Relaxed structures: Fm-3m Ac(111) on R-3m RbLuSe2(0001)

2 cells of Ac(111) on 2 of RbLuSe2(0001), with [10-1] along [11-20]; the film is strained by +2.8% and +2.8% in the plane and −1.2% along its normal. The learned potential PET-MAD placed the film on the substrate, for up to three pairs of terminations. DFT then relaxed up to 6 Å on each side of the interface, with the rest of the substrate held and the rest of the film rigid, and the same atoms of each slab alone.

The interface (Ac8Lu6Rb6Se12), relaxed in r2SCAN+rVV10:
32
Lattice="-2.0555 3.5602 0 -6.1664 -3.5602 0 0 0 50.4" pbc="T T F"
Rb -4.135 -0.015 7.065
Se -6.185 -1.194 9.196
Se -2.044 -1.177 9.194
Lu -4.134 -2.383 10.736
Lu -2.043 1.195 10.729
Se -4.108 0.005 12.278
Se -0.006 -0.001 12.282
Rb -6.166 -1.187 14.638
Rb -2.056 -1.187 14.638
Se -4.111 -2.374 17.058
Se -2.055 1.187 17.058
Lu -4.111 0 18.583
Lu 0 0 18.583
Se -6.166 -1.187 20.108
Se -2.056 -1.187 20.108
Rb -4.111 -2.374 22.528
Rb -2.055 1.187 22.528
Se -8.208 0.005 24.934
Se -4.103 0.002 24.946
Lu -6.172 -1.194 26.459
Lu -4.081 2.387 26.464
Se -6.171 1.179 27.959
Se -2.022 1.202 27.977
Rb -4.09 0.004 30.081
Ac -7.026 -1.819 33.894
Ac -4.966 1.747 34.023
Ac -7.055 0.546 37.076
Ac -2.946 0.545 37.104
Ac -5.379 -0.891 40.537
Ac -3.323 2.669 40.537
Ac -5.39 1.49 43.596
Ac -1.279 1.49 43.596

The strained slab of Fm-3m Ac(111) alone (Ac8), relaxed in r2SCAN+rVV10:
8
Lattice="-2.0555 3.5602 0 -6.1664 -3.5602 0 0 0 22.4" pbc="T T F"
Ac -6.942 -1.764 6.253
Ac -4.886 1.797 6.254
Ac -7.012 0.581 9.375
Ac -2.901 0.581 9.376
Ac -4.85 -0.619 12.801
Ac -2.794 2.941 12.801
Ac -6.916 -1.798 15.86
Ac -4.861 1.762 15.86
